Relaxed structures from a DFT study of Sb on Se's site in free-standing monolayer 2H-MoSe2

They can include metastable forms and reference structures, such as a clean host or a free molecule. Learned potentials proposed many of the starting structures, and made any amorphous part.

A slab (Mo36SbSe71, charge +2, net moment 1 μB), relaxed in HSE06:
108
Lattice="19.6876 0 0 -9.8438 17.05 0 0 0 19" pbc="T T F"
Se -0.001 1.895 7.609
Se 16.405 1.902 7.648
Se -1.648 4.735 7.648
Se 3.284 1.904 7.653
Se 6.566 1.893 7.671
Se 9.842 1.898 7.675
Se 13.124 1.897 7.667
Se 1.647 4.728 7.651
Se 4.924 4.738 7.673
Se 8.206 4.739 7.675
Se 11.483 4.735 7.671
Se 14.76 4.739 7.673
Se -3.284 7.578 7.666
Se -0.002 7.575 7.673
Se 3.287 7.578 7.673
Se 6.564 7.575 7.674
Se 9.841 7.579 7.677
Se 13.125 7.58 7.672
Se -4.926 10.419 7.675
Se -1.638 10.419 7.67
Se 1.643 10.415 7.669
Se 4.923 10.419 7.676
Se 8.206 10.419 7.673
Se 11.484 10.415 7.675
Se -6.56 13.258 7.671
Se -3.282 13.258 7.671
Se -0.001 13.261 7.674
Se 3.286 13.261 7.669
Se 6.565 13.256 7.672
Se 9.843 13.258 7.673
Se -8.211 16.095 7.653
Se -4.926 16.104 7.671
Se -1.639 16.105 7.671
Se 1.642 16.101 7.67
Se 4.924 16.105 7.673
Se 8.213 16.1 7.65
Mo 0.002 0.047 9.284
Mo 3.26 0.013 9.31
Mo 6.56 0 9.323
Mo 9.847 0 9.324
Mo 13.123 0.008 9.322
Mo 16.431 0.011 9.309
Mo -1.608 2.823 9.282
Mo 1.6 2.815 9.285
Mo 4.921 2.841 9.32
Mo 8.199 2.844 9.327
Mo 11.489 2.842 9.326
Mo 14.772 2.838 9.317
Mo -3.276 5.681 9.317
Mo 0.003 5.656 9.309
Mo 3.274 5.676 9.321
Mo 6.563 5.682 9.327
Mo 9.848 5.683 9.328
Mo 13.118 5.687 9.325
Mo -4.919 8.52 9.326
Mo -1.648 8.522 9.322
Mo 1.643 8.522 9.323
Mo 4.927 8.522 9.328
Mo 8.2 8.527 9.329
Mo 11.485 8.521 9.328
Mo -3.281 11.363 9.324
Mo 0.006 11.363 9.323
Mo 3.278 11.369 9.325
Mo 6.567 11.364 9.328
Mo 9.845 11.366 9.327
Mo 13.12 11.369 9.327
Mo -8.204 14.209 9.32
Mo -4.922 14.209 9.324
Mo -1.645 14.212 9.324
Mo 1.646 14.206 9.323
Mo 4.927 14.207 9.323
Mo 8.206 14.218 9.32
Se 3.263 1.892 10.964
Se 6.559 1.891 10.978
Se 9.844 1.895 10.977
Se 13.133 1.896 10.978
Se 16.428 1.892 10.964
Se -1.629 4.719 10.963
Se 1.625 4.714 10.966
Se 4.919 4.735 10.976
Se 8.206 4.737 10.981
Se 11.486 4.733 10.981
Se 14.764 4.737 10.97
Se -3.279 7.571 10.979
Se -0.003 7.564 10.964
Se 3.281 7.573 10.976
Se 6.563 7.574 10.983
Se 9.842 7.579 10.981
Se 13.128 7.578 10.981
Se -4.923 10.419 10.977
Se -1.637 10.417 10.976
Se 1.641 10.414 10.978
Se 4.92 10.421 10.978
Se 8.206 10.421 10.984
Se 11.485 10.416 10.981
Se -6.562 13.266 10.978
Se -3.282 13.259 10.977
Se -0.001 13.262 10.973
Se 3.286 13.264 10.978
Se 6.567 13.264 10.977
Se 9.843 13.263 10.976
Se -8.211 16.121 10.964
Se -4.935 16.11 10.967
Se -1.64 16.105 10.977
Se 1.644 16.101 10.975
Se 4.933 16.111 10.963
Se 8.214 16.127 10.965
Sb 0.001 1.894 11.391

A slab (Mo36SbSe71, charge -1), relaxed in r2SCAN+rVV10:
108
Lattice="19.822 0 0 -9.911 17.1663 0 0 0 19" pbc="T T F"
Se 0.001 1.907 7.742
Se 3.307 1.897 7.696
Se 6.608 1.903 7.69
Se 9.91 1.905 7.687
Se 13.213 1.903 7.685
Se 16.515 1.896 7.691
Se -1.644 4.777 7.691
Se 1.645 4.776 7.695
Se 4.952 4.766 7.69
Se 8.258 4.766 7.688
Se 11.563 4.766 7.686
Se 14.87 4.766 7.687
Se -3.301 7.632 7.686
Se 0.001 7.632 7.689
Se 3.302 7.632 7.687
Se 6.606 7.629 7.687
Se 9.911 7.629 7.687
Se 13.217 7.629 7.686
Se -4.954 10.491 7.687
Se -1.651 10.493 7.686
Se 1.652 10.492 7.686
Se 4.955 10.49 7.686
Se 8.259 10.491 7.687
Se 11.564 10.492 7.688
Se -6.603 13.352 7.689
Se -3.302 13.352 7.688
Se 0 13.351 7.686
Se 3.302 13.351 7.685
Se 6.605 13.351 7.686
Se 9.912 13.355 7.689
Se -8.248 16.214 7.697
Se -4.954 16.211 7.693
Se -1.652 16.211 7.688
Se 1.65 16.21 7.686
Se 4.954 16.21 7.688
Se 8.249 16.214 7.694
Mo 4.961 2.858 9.346
Mo 8.26 2.858 9.345
Mo 11.562 2.858 9.342
Mo 14.861 2.857 9.34
Mo -3.304 5.728 9.341
Mo 3.303 5.728 9.344
Mo 6.607 5.721 9.344
Mo 9.911 5.72 9.343
Mo 13.215 5.721 9.341
Mo -4.954 8.585 9.343
Mo -1.65 8.589 9.344
Mo 1.651 8.589 9.344
Mo 4.954 8.585 9.344
Mo 8.259 8.583 9.343
Mo 11.564 8.583 9.343
Mo -6.604 11.443 9.345
Mo -3.301 11.445 9.344
Mo 0.001 11.446 9.343
Mo 3.303 11.445 9.342
Mo 6.605 11.443 9.343
Mo 9.911 11.444 9.343
Mo -8.253 14.301 9.345
Mo -4.95 14.302 9.348
Mo -1.65 14.304 9.345
Mo 1.651 14.303 9.342
Mo 4.95 14.302 9.344
Mo 8.254 14.301 9.343
Mo -3.299 17.162 9.347
Mo 0 17.164 9.343
Mo 3.299 17.161 9.343
Mo 1.67 2.872 9.356
Mo 18.151 2.873 9.353
Mo -0.001 5.737 9.355
Mo 9.91 17.145 9.356
Mo -6.594 17.159 9.359
Mo 6.595 17.158 9.354
Se 3.309 1.904 11.014
Se 6.609 1.905 11.004
Se 9.912 1.905 11
Se 13.214 1.904 10.999
Se 16.512 1.904 11.009
Se -1.653 4.775 11.01
Se 1.651 4.776 11.011
Se 4.953 4.768 10.999
Se 8.259 4.767 11
Se 11.564 4.767 10.998
Se 14.869 4.766 10.995
Se -3.302 7.631 11
Se 0 7.642 11.006
Se 3.303 7.632 11.001
Se 6.607 7.629 10.999
Se 9.912 7.629 10.999
Se 13.216 7.628 10.998
Se -4.953 10.49 11
Se -1.651 10.493 11.001
Se 1.652 10.494 11
Se 4.955 10.491 11
Se 8.259 10.491 10.999
Se 11.563 10.49 11
Se -6.604 13.35 11.003
Se -3.3 13.349 11.002
Se 3.301 13.35 11
Se 0.001 13.351 11
Se 6.605 13.35 11
Se 9.911 13.353 10.999
Se -8.254 16.209 11.012
Se -4.945 16.206 11.009
Se -1.648 16.21 11.002
Se 1.65 16.21 11
Se 4.945 16.206 11.005
Se 8.253 16.209 11.011
Sb -0.002 1.908 11.315

A slab (Mo36SbSe71, charge -1), relaxed in HSE06:
108
Lattice="19.6876 0 0 -9.8438 17.05 0 0 0 19" pbc="T T F"
Se 0 1.894 7.748
Se 3.287 1.884 7.701
Se 6.565 1.89 7.697
Se 9.844 1.892 7.698
Se 13.123 1.89 7.698
Se 16.401 1.884 7.703
Se -1.635 4.747 7.702
Se 1.634 4.746 7.702
Se 4.919 4.735 7.698
Se 8.202 4.734 7.697
Se 11.485 4.734 7.698
Se 14.769 4.734 7.7
Se -3.279 7.582 7.698
Se 0 7.581 7.702
Se 3.279 7.582 7.698
Se 6.56 7.579 7.697
Se 9.844 7.578 7.697
Se 13.127 7.578 7.698
Se -4.92 10.421 7.698
Se -1.639 10.422 7.699
Se 1.639 10.422 7.699
Se 4.919 10.421 7.698
Se 8.201 10.422 7.697
Se 11.486 10.421 7.697
Se -6.558 13.261 7.697
Se -3.278 13.261 7.698
Se 0 13.261 7.699
Se 3.278 13.261 7.699
Se 6.557 13.262 7.698
Se 9.843 13.265 7.699
Se -8.192 16.103 7.701
Se -4.919 16.101 7.7
Se -1.639 16.1 7.698
Se 1.639 16.1 7.699
Se 4.919 16.101 7.703
Se 8.19 16.103 7.702
Mo 4.929 2.838 9.345
Mo 8.205 2.839 9.347
Mo 11.483 2.839 9.348
Mo 14.759 2.838 9.347
Mo -3.282 5.691 9.347
Mo 3.282 5.691 9.346
Mo 6.563 5.684 9.345
Mo 9.844 5.683 9.346
Mo 13.125 5.684 9.346
Mo -4.921 8.528 9.347
Mo -1.64 8.532 9.35
Mo 1.64 8.532 9.35
Mo 4.92 8.528 9.347
Mo 8.202 8.526 9.346
Mo 11.485 8.526 9.346
Mo -6.559 11.367 9.347
Mo -3.279 11.368 9.348
Mo 0 11.369 9.35
Mo 3.279 11.368 9.349
Mo 6.559 11.367 9.348
Mo 9.843 11.367 9.346
Mo -8.197 14.204 9.345
Mo -4.916 14.206 9.349
Mo -1.639 14.207 9.349
Mo 1.638 14.207 9.35
Mo 8.197 14.204 9.346
Mo -3.276 17.046 9.348
Mo 0 17.047 9.349
Mo 1.663 2.854 9.353
Mo 18.026 2.854 9.355
Mo 0 5.697 9.358
Mo 4.915 14.206 9.35
Mo -6.551 17.043 9.356
Mo 3.276 17.046 9.35
Mo 6.551 17.043 9.358
Mo 9.843 17.025 9.354
Se 3.288 1.892 11.005
Se 6.564 1.892 10.997
Se 9.843 1.893 10.997
Se 13.123 1.893 10.999
Se 16.4 1.892 11.007
Se -1.642 4.743 11.006
Se 1.642 4.743 11.006
Se 4.92 4.735 10.992
Se 8.203 4.736 10.995
Se 11.484 4.736 10.995
Se 14.767 4.735 10.994
Se -3.281 7.581 10.998
Se 0 7.588 11.002
Se 3.28 7.58 10.998
Se 6.562 7.578 10.995
Se 9.844 7.578 10.994
Se 13.125 7.578 10.995
Se -4.921 10.421 10.997
Se -1.641 10.423 11
Se 1.64 10.423 11
Se 4.92 10.42 10.998
Se 8.203 10.42 10.995
Se 11.485 10.421 10.995
Se -6.56 13.261 10.997
Se -3.279 13.26 10.999
Se -0.001 13.261 11
Se 3.278 13.26 11
Se 6.56 13.261 10.998
Se 9.844 13.263 10.993
Se -8.198 16.099 11.005
Se -4.913 16.098 11.001
Se -1.638 16.101 10.999
Se 1.637 16.101 11
Se 4.913 16.098 11.003
Se 8.198 16.098 11.006
Sb 0 1.894 11.303

A slab (Mo36SbSe71, charge -2, net moment 1 μB), relaxed in r2SCAN+rVV10:
108
Lattice="19.822 0 0 -9.911 17.1663 0 0 0 19" pbc="T T F"
Se 0 1.907 7.743
Se 3.305 1.896 7.696
Se 6.607 1.903 7.689
Se 9.911 1.905 7.689
Se 13.213 1.904 7.687
Se 16.516 1.896 7.694
Se -1.645 4.775 7.693
Se 1.643 4.774 7.696
Se 4.951 4.765 7.688
Se 8.257 4.766 7.689
Se 11.564 4.765 7.688
Se 14.871 4.765 7.69
Se -3.301 7.63 7.689
Se 0 7.63 7.691
Se 3.3 7.631 7.688
Se 6.604 7.628 7.689
Se 9.911 7.629 7.688
Se 13.216 7.629 7.688
Se -4.954 10.491 7.689
Se -1.652 10.492 7.689
Se 1.65 10.491 7.69
Se 4.954 10.491 7.688
Se 8.258 10.493 7.689
Se 11.563 10.492 7.688
Se -6.605 13.353 7.69
Se -3.303 13.35 7.69
Se 0 13.351 7.69
Se 3.301 13.352 7.689
Se 6.604 13.352 7.687
Se 9.911 13.357 7.69
Se -8.25 16.215 7.694
Se -4.954 16.212 7.692
Se -1.652 16.211 7.69
Se 1.651 16.21 7.689
Se 4.954 16.211 7.693
Se 8.249 16.216 7.695
Mo 13.21 -0.002 9.345
Mo 4.959 2.859 9.343
Mo 8.259 2.857 9.343
Mo 11.563 2.858 9.342
Mo 14.862 2.855 9.341
Mo -3.301 5.725 9.342
Mo 3.304 5.726 9.342
Mo 6.604 5.72 9.341
Mo 9.911 5.72 9.341
Mo 13.216 5.721 9.341
Mo -4.955 8.583 9.342
Mo -1.65 8.587 9.345
Mo 1.651 8.586 9.345
Mo 4.952 8.584 9.342
Mo 8.258 8.583 9.341
Mo 11.564 8.583 9.341
Mo -6.606 11.444 9.343
Mo -3.304 11.444 9.344
Mo -0.001 11.445 9.344
Mo 3.302 11.445 9.343
Mo 6.605 11.446 9.342
Mo 9.912 11.446 9.342
Mo -8.255 14.305 9.343
Mo -4.951 14.305 9.346
Mo -1.651 14.303 9.345
Mo 1.65 14.304 9.344
Mo 4.952 14.301 9.345
Mo 8.252 14.304 9.342
Mo -3.301 17.163 9.345
Mo 0 17.164 9.344
Mo 1.667 2.869 9.355
Mo 18.152 2.872 9.354
Mo -0.003 5.734 9.354
Mo 9.912 17.145 9.355
Mo -6.598 17.157 9.355
Mo 6.596 17.16 9.354
Se 3.308 1.903 11.008
Se 6.607 1.905 10.999
Se 9.912 1.906 10.997
Se 13.213 1.906 10.999
Se 16.513 1.903 11.009
Se -1.653 4.774 11.01
Se 1.65 4.774 11.007
Se 4.953 4.767 10.996
Se 8.257 4.767 10.995
Se 11.564 4.767 10.995
Se 14.87 4.766 10.993
Se -3.303 7.629 10.997
Se 0 7.639 11.004
Se 3.302 7.63 10.998
Se 6.605 7.628 10.994
Se 9.911 7.629 10.994
Se 13.215 7.629 10.995
Se -4.955 10.49 10.997
Se -1.653 10.493 10.999
Se 1.651 10.492 10.998
Se 4.955 10.491 10.997
Se 8.258 10.492 10.995
Se 11.562 10.49 10.996
Se -3.302 13.349 11
Se -6.607 13.352 10.998
Se 0 13.351 10.999
Se 3.301 13.35 10.999
Se 6.605 13.35 10.999
Se 9.91 13.355 10.994
Se -8.255 16.209 11.01
Se -4.946 16.207 11.005
Se -1.65 16.211 10.999
Se 1.649 16.21 10.999
Se 4.946 16.207 11.003
Se 8.253 16.21 11.009
Sb -0.001 1.907 11.313

A slab (Mo36SbSe71, charge +1, net moment 2 μB), relaxed in rev-vdW-DF2:
108
Lattice="19.8217 0 0 -9.9108 17.1661 0 0 0 19" pbc="T T F"
Se 0.002 1.907 7.609
Se 3.304 1.914 7.639
Se 6.61 1.907 7.649
Se 13.209 1.908 7.642
Se 16.518 1.914 7.631
Se -1.658 4.766 7.633
Se 1.658 4.765 7.636
Se 4.96 4.77 7.65
Se 8.26 4.769 7.647
Se 11.56 4.77 7.645
Se 14.861 4.772 7.644
Se -3.306 7.634 7.643
Se 0 7.627 7.65
Se 3.307 7.632 7.645
Se 6.609 7.63 7.647
Se 9.91 7.63 7.649
Se 13.212 7.632 7.645
Se -1.652 10.491 7.646
Se 1.652 10.49 7.645
Se 4.957 10.49 7.649
Se 8.259 10.488 7.647
Se 11.563 10.489 7.648
Se -6.606 13.348 7.649
Se 6.606 13.347 7.644
Se 9.912 13.346 7.649
Se -3.305 13.352 7.648
Se 3.304 13.351 7.644
Se -8.264 16.208 7.638
Se -1.654 16.213 7.648
Se 1.65 16.213 7.645
Se 4.958 16.213 7.648
Se 8.266 16.208 7.634
Se 9.909 1.908 7.65
Se -4.957 10.491 7.651
Se -0.001 13.352 7.651
Se -4.958 16.213 7.655
Mo -0.001 0.038 9.298
Mo 3.287 0.01 9.318
Mo 6.608 0.003 9.325
Mo 9.91 -0.002 9.321
Mo 13.212 0.003 9.318
Mo 16.535 0.01 9.31
Mo -1.62 2.842 9.294
Mo 1.619 2.844 9.299
Mo 4.954 2.86 9.32
Mo 8.257 2.864 9.324
Mo 11.564 2.864 9.32
Mo 14.867 2.86 9.312
Mo -3.303 5.722 9.313
Mo 0 5.703 9.312
Mo 3.302 5.722 9.317
Mo 6.611 5.725 9.322
Mo 9.911 5.721 9.322
Mo 13.21 5.725 9.318
Mo -1.655 8.584 9.319
Mo 1.655 8.584 9.32
Mo 4.958 8.581 9.322
Mo 8.258 8.584 9.323
Mo 11.563 8.583 9.322
Mo 14.864 8.58 9.321
Mo -3.302 11.444 9.322
Mo 0 11.44 9.321
Mo 3.302 11.446 9.32
Mo 6.611 11.444 9.322
Mo 9.91 11.439 9.322
Mo 13.211 11.443 9.324
Mo -8.259 14.306 9.319
Mo -4.957 14.302 9.325
Mo -1.655 14.307 9.324
Mo 1.655 14.307 9.32
Mo 4.957 14.302 9.319
Mo 8.259 14.306 9.317
Se 3.29 1.908 10.989
Se 6.606 1.909 10.998
Se 9.912 1.908 10.994
Se 13.216 1.908 10.992
Se 16.53 1.907 10.984
Se -1.646 4.757 10.984
Se 1.644 4.759 10.987
Se 4.957 4.771 10.992
Se 8.26 4.77 10.998
Se 11.563 4.769 10.995
Se 14.865 4.769 10.987
Se -3.303 7.627 10.993
Se 0 7.621 10.985
Se 3.303 7.629 10.995
Se 6.608 7.63 10.998
Se 9.911 7.629 10.995
Se 13.213 7.629 10.996
Se -4.955 10.489 10.995
Se -1.651 10.489 10.996
Se 1.652 10.49 10.995
Se 4.955 10.491 10.994
Se 8.259 10.489 10.998
Se 11.562 10.488 10.998
Se 9.91 13.349 10.992
Se -6.609 13.352 10.998
Se -3.304 13.351 10.999
Se 0.001 13.351 10.993
Se 3.305 13.353 10.994
Se 6.608 13.353 10.994
Se -8.267 16.225 10.988
Se -4.964 16.217 10.991
Se -1.652 16.213 10.998
Se 1.654 16.213 10.995
Se 4.963 16.217 10.983
Se 8.264 16.225 10.985
Sb -0.001 1.908 11.391

A slab (Mo36SbSe71, net moment 1 μB), relaxed in rev-vdW-DF2:
108
Lattice="19.8217 0 0 -9.9108 17.1661 0 0 0 19" pbc="T T F"
Se 16.507 1.905 7.636
Se 8.251 16.203 7.636
Se 0.008 1.911 7.665
Se 3.31 1.911 7.658
Se 6.611 1.907 7.657
Se 9.911 1.907 7.656
Se 13.207 1.906 7.651
Se -1.642 4.755 7.666
Se 1.658 4.775 7.655
Se 4.963 4.773 7.653
Se 8.264 4.77 7.655
Se 11.565 4.77 7.656
Se 14.871 4.768 7.661
Se -3.301 7.625 7.664
Se 0 7.625 7.664
Se 3.305 7.634 7.656
Se 6.611 7.633 7.654
Se 9.916 7.632 7.659
Se 13.219 7.63 7.663
Se -4.956 10.49 7.666
Se -1.655 10.487 7.664
Se 1.648 10.49 7.656
Se 4.955 10.491 7.655
Se 8.262 10.492 7.656
Se 11.566 10.494 7.663
Se -0.005 13.349 7.659
Se 3.298 13.348 7.652
Se 6.602 13.346 7.65
Se -6.61 13.357 7.665
Se -3.309 13.352 7.664
Se 9.913 13.355 7.661
Se -8.266 16.228 7.668
Se -4.96 16.215 7.665
Se -1.655 16.21 7.657
Se 1.646 16.209 7.652
Se 4.95 16.209 7.654
Mo 3.31 0.02 9.338
Mo 6.61 0.001 9.332
Mo 13.207 -0.001 9.324
Mo 16.525 0.002 9.32
Mo 19.773 0.016 9.316
Mo 18.163 2.812 9.313
Mo 1.658 2.869 9.339
Mo 4.963 2.868 9.327
Mo 8.262 2.862 9.328
Mo 11.563 2.861 9.328
Mo 14.865 2.85 9.323
Mo -3.298 5.716 9.333
Mo 0.022 5.718 9.336
Mo 3.313 5.727 9.326
Mo 6.614 5.726 9.327
Mo 9.914 5.723 9.329
Mo 13.215 5.72 9.332
Mo -4.952 8.581 9.338
Mo -1.651 8.58 9.337
Mo 1.654 8.586 9.331
Mo 4.958 8.585 9.327
Mo 8.262 8.585 9.329
Mo 11.566 8.585 9.334
Mo -6.608 11.448 9.338
Mo -3.304 11.444 9.337
Mo -0.001 11.443 9.333
Mo 3.301 11.444 9.327
Mo 6.607 11.444 9.327
Mo 9.909 11.446 9.332
Mo -8.262 14.312 9.334
Mo -4.958 14.308 9.338
Mo -1.654 14.305 9.333
Mo 1.65 14.304 9.327
Mo 4.951 14.298 9.324
Mo 8.249 14.308 9.323
Mo -0.002 17.164 9.328
Se 3.315 1.919 11.013
Se 6.61 1.91 11.002
Se 9.911 1.906 11
Se 13.212 1.903 10.999
Se 16.513 1.89 11.005
Se -1.634 4.739 10.992
Se 1.667 4.777 11.014
Se 4.964 4.775 10.999
Se 8.262 4.77 11.001
Se 11.563 4.766 11.003
Se 14.869 4.76 11
Se -3.299 7.621 11.01
Se 0.005 7.629 11.006
Se 3.308 7.632 11.001
Se 6.61 7.632 11.001
Se 9.912 7.63 11.003
Se 13.216 7.626 11.007
Se -4.955 10.49 11.01
Se -1.651 10.489 11.008
Se 1.653 10.491 11.004
Se 4.955 10.491 11
Se 8.258 10.492 11.003
Se 11.561 10.493 11.007
Se -6.612 13.359 11.01
Se -3.304 13.353 11.008
Se 0.001 13.352 11.003
Se 3.301 13.35 11
Se 6.602 13.35 10.999
Se 9.904 13.357 11.001
Se -8.277 16.241 10.994
Se -4.954 16.217 11.007
Se -1.651 16.213 11.005
Se 1.65 16.21 11
Se 4.953 16.211 10.99
Se 8.241 16.214 11.007
Sb 0.018 1.915 11.364

A slab (Mo36SbSe71, charge -1), relaxed in rev-vdW-DF2:
108
Lattice="19.8217 0 0 -9.9108 17.1661 0 0 0 19" pbc="T T F"
Se 0 1.908 7.722
Se 3.306 1.898 7.678
Se 6.607 1.903 7.671
Se 9.909 1.904 7.668
Se 13.213 1.902 7.666
Se 16.516 1.897 7.673
Se -1.644 4.777 7.673
Se 1.644 4.776 7.677
Se 4.951 4.766 7.671
Se 8.256 4.766 7.669
Se 11.563 4.766 7.667
Se 14.87 4.767 7.667
Se -3.3 7.633 7.667
Se 0 7.633 7.67
Se 3.3 7.633 7.668
Se 6.604 7.629 7.668
Se 9.91 7.629 7.668
Se 13.217 7.63 7.667
Se -4.953 10.493 7.668
Se -1.65 10.494 7.668
Se 1.65 10.493 7.667
Se 4.953 10.492 7.667
Se 8.258 10.493 7.668
Se 11.564 10.493 7.669
Se -6.603 13.353 7.67
Se -3.302 13.352 7.67
Se -0.001 13.352 7.668
Se 3.301 13.352 7.667
Se 6.603 13.352 7.667
Se 9.911 13.356 7.67
Se -8.249 16.216 7.679
Se -4.954 16.211 7.674
Se -1.652 16.21 7.67
Se 1.649 16.21 7.667
Se 4.953 16.21 7.67
Se 8.25 16.215 7.676
Mo 4.96 2.858 9.342
Mo 8.26 2.857 9.341
Mo 11.561 2.857 9.338
Mo 14.86 2.857 9.336
Mo -3.304 5.729 9.337
Mo 3.302 5.729 9.34
Mo 6.605 5.722 9.34
Mo 9.91 5.721 9.338
Mo 13.215 5.722 9.337
Mo -4.953 8.586 9.339
Mo -1.65 8.591 9.341
Mo 1.65 8.591 9.341
Mo 4.953 8.586 9.34
Mo 8.258 8.584 9.339
Mo 11.564 8.584 9.338
Mo -6.604 11.445 9.341
Mo -3.301 11.446 9.341
Mo 0 11.447 9.341
Mo 3.301 11.446 9.34
Mo 6.604 11.444 9.339
Mo 9.91 11.445 9.339
Mo -8.253 14.302 9.341
Mo -4.949 14.303 9.345
Mo -1.65 14.304 9.342
Mo 1.649 14.304 9.34
Mo 4.949 14.302 9.34
Mo 8.253 14.302 9.339
Mo -3.299 17.162 9.344
Mo 0 17.163 9.341
Mo 3.298 17.161 9.34
Mo 1.668 2.872 9.353
Mo 18.152 2.873 9.35
Mo -0.001 5.739 9.351
Mo 9.91 17.147 9.353
Mo -6.594 17.16 9.355
Mo 6.594 17.158 9.35
Se 3.308 1.904 11.025
Se 6.608 1.905 11.015
Se 9.912 1.905 11.012
Se 13.213 1.904 11.011
Se 16.511 1.904 11.02
Se -1.652 4.777 11.022
Se 1.649 4.777 11.023
Se 4.952 4.768 11.01
Se 8.258 4.768 11.01
Se 11.564 4.767 11.008
Se 14.869 4.767 11.006
Se -3.302 7.632 11.011
Se 0 7.643 11.018
Se 3.301 7.633 11.013
Se 6.605 7.63 11.01
Se 9.911 7.629 11.009
Se 13.216 7.629 11.009
Se -4.953 10.491 11.012
Se -1.651 10.494 11.014
Se 1.652 10.495 11.014
Se 4.954 10.492 11.012
Se 8.258 10.492 11.01
Se 11.563 10.491 11.01
Se -3.3 13.35 11.016
Se -6.604 13.351 11.015
Se 0.001 13.351 11.015
Se 3.3 13.35 11.013
Se 6.604 13.351 11.012
Se 9.91 13.355 11.01
Se -8.254 16.21 11.023
Se -4.945 16.206 11.021
Se -1.648 16.21 11.016
Se 1.649 16.21 11.013
Se 4.944 16.206 11.017
Se 8.251 16.21 11.022
Sb -0.003 1.909 11.334
